Relaxed surfaces of CsSbP2S6 (P3)

Miller indices refer to the conventional cell with roughly a = 6.5 Å, c = 8.3 Å. A slab's termination, or an adsorbate's site, needn't be the most stable one. Unless it was free, the lattice is the bulk crystal's, which may come from another functional.

A (0001) slab (4 Cs, 8 P, 24 S and 4 Sb atoms), relaxed in r2SCAN+rVV10 with the first 20 atoms held:
40
Lattice="6.3977 0 0 0 11.0812 0 0 0 33.7321" pbc="T T F"
Sb 0 3.694 12.563
Sb 3.199 9.234 12.563
P 0 0 13.736
P 3.199 5.541 13.736
S 5.606 1.772 14.332
S 2.06 3.969 14.332
S 5.129 5.34 14.332
S 2.407 7.312 14.332
S 5.259 9.51 14.332
S 1.93 10.881 14.332
Cs 3.199 1.847 16.866
Cs 0 7.387 16.866
S 4.449 0.054 19.637
S 1.021 1.66 19.637
S 4.126 3.826 19.637
S 1.251 5.594 19.637
S 4.22 7.201 19.637
S 0.927 9.367 19.637
P 0 0 20.176
P 3.199 5.541 20.176
Cs 0.054 7.42 8.525
S 4.445 0.055 10.926
S 4.13 3.814 10.91
S 4.142 7.203 10.896
S 1.037 1.669 10.957
S 1.245 5.567 10.981
S 0.935 9.392 11.002
P 6.378 0.044 11.502
P 3.209 5.498 11.492
Sb 6.389 3.745 21.238
Sb 3.206 9.185 21.27
P 3.21 5.582 22.402
P 6.391 11.04 22.421
S 2.076 3.981 22.958
S 5.137 5.425 23.008
S 2.31 7.301 22.976
S 1.932 10.816 22.997
S 5.719 1.774 23.07
S 5.263 9.49 23.061
Cs 3.174 1.826 25.205

A (0001) slab (2 Cs, 4 P, 12 S and 2 Sb atoms), relaxed in r2SCAN+rVV10 with the first 6 atoms held:
20
Lattice="6.3977 0 0 -3.1989 5.5406 0 0 0 30.9612" pbc="T T F"
Cs 3.199 1.847 14.095
S 4.449 0.054 16.866
S 1.021 1.66 16.866
S 4.126 3.826 16.866
P 0 0 17.405
Sb 0 3.694 18.469
S 4.454 0.149 8.667
S 1.101 1.609 8.667
S 4.042 3.783 8.667
P 0 0 9.212
Sb 0 3.694 10.055
P 0 0 11.449
S -0.568 1.854 12.044
S 1.877 4.122 12.044
S -1.31 5.105 12.044
P 0 0 19.672
S -0.678 1.801 20.326
S 1.978 4.053 20.326
S -1.3 5.227 20.326
Cs 3.199 1.847 22.505
